Relaxed structures: I-42m Cu2HgSiTe4(001) on Pn-3m Cu2O(110)

2 cells of Cu2HgSiTe4(001) on 3 of Cu2O(110), with [010] along [1-10]; the film is strained by +3.9% and −2.1% in the plane and −1.1% along its normal. The learned potential PET-MAD placed the film on the substrate, for up to three pairs of terminations. DFT then relaxed up to 6 Å on each side of the interface, with the rest of the substrate held and the rest of the film rigid, and the same atoms of each slab alone.

The interface (112 Cu, 8 Hg, 48 O, 8 Si and 32 Te atoms), relaxed in r2SCAN+rVV10:
208
Lattice="0 5.996 0 -12.7194 0 0 0 0 60.48" pbc="T T F"
Cu -10.902 3.002 7.583
Cu -6.662 3.002 7.583
Cu -2.422 3.002 7.583
O -12.67 3.002 8.236
O -8.43 3.002 8.236
O -4.191 3.002 8.236
O -10.474 0.005 8.265
O -6.235 0.005 8.265
O -1.995 0.005 8.265
Cu -9.356 1.411 8.394
Cu -5.117 1.411 8.394
Cu -0.877 1.411 8.394
Cu -9.355 4.595 8.398
Cu -5.115 4.595 8.398
Cu -0.875 4.595 8.398
Cu -11.576 0.005 9.712
Cu -7.337 0.005 9.712
Cu -3.097 0.005 9.712
Cu -11.796 2.997 9.899
Cu -7.556 2.997 9.899
Cu -3.316 2.997 9.899
O -12.669 0.005 11.212
O -8.429 0.005 11.212
O -4.189 0.005 11.212
Cu -9.476 4.486 11.25
Cu -5.236 4.486 11.25
Cu -0.996 4.486 11.25
Cu -9.479 1.518 11.255
Cu -5.24 1.518 11.255
Cu -1 1.518 11.255
O -10.566 3.004 11.278
O -6.327 3.004 11.278
O -2.087 3.004 11.278
Cu -11.659 0 12.734
Cu -7.42 0 12.734
Cu -3.18 0 12.734
Cu -11.659 2.998 12.734
Cu -7.42 2.998 12.734
Cu -3.18 2.998 12.734
O -10.6 0 14.233
O -6.36 0 14.233
O -2.12 0 14.233
Cu -9.54 1.499 14.233
Cu -5.3 1.499 14.233
Cu -1.06 1.499 14.233
O -8.48 2.998 14.233
O -4.24 2.998 14.233
O 0 2.998 14.233
Cu -9.54 4.497 14.233
Cu -5.3 4.497 14.233
Cu -1.06 4.497 14.233
Cu -11.659 0 15.732
Cu -7.42 0 15.732
Cu -3.18 0 15.732
Cu -11.659 2.998 15.732
Cu -7.42 2.998 15.732
Cu -3.18 2.998 15.732
O -8.48 0 17.231
O -4.24 0 17.231
O 0 0 17.231
Cu -9.54 1.499 17.231
Cu -5.3 1.499 17.231
Cu -1.06 1.499 17.231
O -10.6 2.998 17.231
O -6.36 2.998 17.231
O -2.12 2.998 17.231
Cu -9.54 4.497 17.231
Cu -5.3 4.497 17.231
Cu -1.06 4.497 17.231
Cu -11.659 0 18.73
Cu -7.42 0 18.73
Cu -3.18 0 18.73
Cu -11.659 2.998 18.73
Cu -7.42 2.998 18.73
Cu -3.18 2.998 18.73
O -10.6 0 20.229
O -6.36 0 20.229
O -2.12 0 20.229
Cu -9.54 1.499 20.229
Cu -5.3 1.499 20.229
Cu -1.06 1.499 20.229
O -8.48 2.998 20.229
O -4.24 2.998 20.229
O 0 2.998 20.229
Cu -9.54 4.497 20.229
Cu -5.3 4.497 20.229
Cu -1.06 4.497 20.229
Cu -11.659 0 21.728
Cu -7.42 0 21.728
Cu -3.18 0 21.728
Cu -11.659 2.998 21.728
Cu -7.42 2.998 21.728
Cu -3.18 2.998 21.728
O -8.48 0 23.227
O -4.24 0 23.227
O 0 0 23.227
Cu -9.54 1.499 23.227
Cu -5.3 1.499 23.227
Cu -1.06 1.499 23.227
O -10.6 2.998 23.227
O -6.36 2.998 23.227
O -2.12 2.998 23.227
Cu -9.54 4.497 23.227
Cu -5.3 4.497 23.227
Cu -1.06 4.497 23.227
Cu -11.659 0 24.726
Cu -7.42 0 24.726
Cu -3.18 0 24.726
Cu -11.659 2.998 24.726
Cu -7.42 2.998 24.726
Cu -3.18 2.998 24.726
O -6.288 5.922 26.146
O -10.64 0.009 26.248
O -2.075 0.06 26.187
Cu -5.238 1.437 26.172
Cu -9.561 1.5 26.187
Cu -1.044 1.568 26.224
O -8.507 3.011 26.189
O -12.707 3.058 26.231
Cu -5.254 4.397 26.164
Cu -9.554 4.521 26.204
Cu -1.024 4.561 26.22
O -4.157 2.921 26.278
Cu -3.304 5.904 27.534
Cu -7.429 5.924 27.585
Cu -11.756 0.095 27.724
Cu -7.518 2.866 27.74
Cu -11.67 3.054 27.739
Cu -3.184 3.029 27.854
O -4.545 5.749 28.869
Cu -9.521 1.516 28.951
Cu -5.529 4.166 28.972
Cu -9.569 4.548 29.044
Cu -5.537 1.303 29.091
O -8.448 5.995 29.105
O -0.095 0.202 29.234
Cu -1.175 1.699 29.218
O -10.576 3.035 29.19
Cu -1.255 4.742 29.207
O -6.63 2.728 29.316
O -2.247 3.197 29.439
Cu -3.197 0.288 30.078
Cu -11.23 0.227 30.375
Cu -7.222 5.615 30.528
Cu -3.863 2.827 30.6
Cu -10.791 2.603 31.106
Te -5.684 4.237 31.913
Te -9.321 0.825 32.109
Te -12.287 4.358 32.091
Te -2.814 1.079 32.33
Hg -7.503 2.765 33.557
Si -4.443 5.676 33.671
Si -10.794 5.564 33.761
Hg -1.06 2.844 33.921
Te -12.246 0.94 35.348
Te -5.959 0.999 35.25
Te -9.329 4.154 35.285
Te -3.069 4.255 35.32
Cu -10.822 2.582 36.647
Cu -4.462 2.582 36.647
Cu -7.643 5.582 36.61
Cu -1.283 5.582 36.61
Te -9.095 1.203 37.96
Te -2.735 1.203 37.96
Te -12.549 3.962 37.959
Te -6.19 3.962 37.959
Si -7.641 2.582 39.535
Si -1.282 2.582 39.535
Hg -10.823 5.581 39.561
Hg -4.463 5.581 39.561
Te -12.562 1.216 41.132
Te -6.202 1.216 41.132
Te -9.082 3.949 41.128
Te -2.722 3.949 41.128
Cu -10.822 2.584 42.441
Cu -4.463 2.584 42.441
Cu -7.642 5.58 42.478
Cu -1.282 5.58 42.478
Te -9.37 0.964 43.79
Te -3.01 0.964 43.79
Te -12.274 4.201 43.79
Te -5.915 4.201 43.79
Hg -7.643 2.583 45.391
Hg -1.284 2.583 45.391
Si -10.821 5.58 45.366
Si -4.462 5.58 45.366
Te -12.262 0.951 46.959
Te -5.902 0.951 46.959
Te -9.382 4.214 46.962
Te -3.022 4.214 46.962
Cu -10.822 2.582 48.308
Cu -4.462 2.582 48.308
Cu -7.643 5.582 48.271
Cu -1.283 5.582 48.271
Te -9.098 1.183 49.62
Te -2.738 1.183 49.62
Te -12.55 3.981 49.616
Te -6.19 3.981 49.616
Si -7.642 2.583 51.174
Si -1.282 2.583 51.174
Hg -10.832 5.576 51.302
Hg -4.472 5.576 51.302
Te -12.426 1.44 52.81
Te -6.066 1.44 52.81
Te -9.195 3.752 52.812
Te -2.835 3.752 52.812
Cu -7.64 5.601 52.908
Cu -1.281 5.601 52.908

The strained slab of I-42m Cu2HgSiTe4(001) alone (16 Cu, 8 Hg, 8 Si and 32 Te atoms), relaxed in r2SCAN+rVV10:
64
Lattice="0 5.996 0 -12.7194 0 0 0 0 34.56" pbc="T T F"
Cu -10.809 2.58 6.8
Cu -4.449 2.58 6.795
Te -9.237 0.757 6.921
Te -2.879 0.757 6.917
Te -12.374 4.408 6.922
Te -6.014 4.409 6.918
Hg -7.626 2.583 8.466
Hg -1.268 2.582 8.466
Si -10.805 5.58 8.557
Si -4.445 5.581 8.555
Te -12.258 0.984 10.124
Te -5.898 0.984 10.123
Te -9.351 4.183 10.124
Te -2.991 4.184 10.124
Cu -7.625 5.583 11.433
Cu -1.265 5.583 11.433
Cu -10.804 2.583 11.47
Cu -4.445 2.583 11.47
Te -9.077 1.204 12.783
Te -2.717 1.204 12.783
Te -12.532 3.964 12.782
Te -6.172 3.964 12.782
Si -7.624 2.584 14.358
Si -1.264 2.584 14.358
Hg -10.806 5.582 14.383
Hg -4.446 5.582 14.383
Te -12.545 1.218 15.955
Te -6.185 1.218 15.955
Te -9.064 3.951 15.951
Te -2.705 3.951 15.951
Cu -10.805 2.585 17.263
Cu -4.445 2.585 17.263
Cu -7.624 5.581 17.3
Cu -1.265 5.581 17.3
Te -9.352 0.966 18.612
Te -2.992 0.966 18.612
Te -12.257 4.202 18.613
Te -5.897 4.202 18.613
Hg -7.626 2.584 20.214
Hg -1.266 2.584 20.214
Si -10.804 5.582 20.188
Si -4.444 5.582 20.188
Te -12.244 0.953 21.781
Te -5.885 0.953 21.781
Te -9.365 4.216 21.785
Te -3.005 4.216 21.785
Cu -10.804 2.583 23.131
Cu -4.445 2.583 23.131
Cu -7.625 5.583 23.094
Cu -1.265 5.583 23.094
Te -9.08 1.185 24.443
Te -2.72 1.185 24.443
Te -12.533 3.983 24.439
Te -6.173 3.983 24.439
Si -7.624 2.585 25.996
Si -1.265 2.585 25.996
Hg -10.814 5.577 26.125
Hg -4.455 5.577 26.125
Te -12.409 1.442 27.632
Te -6.049 1.442 27.632
Te -9.177 3.754 27.634
Te -2.818 3.754 27.634
Cu -7.623 5.603 27.731
Cu -1.263 5.603 27.731
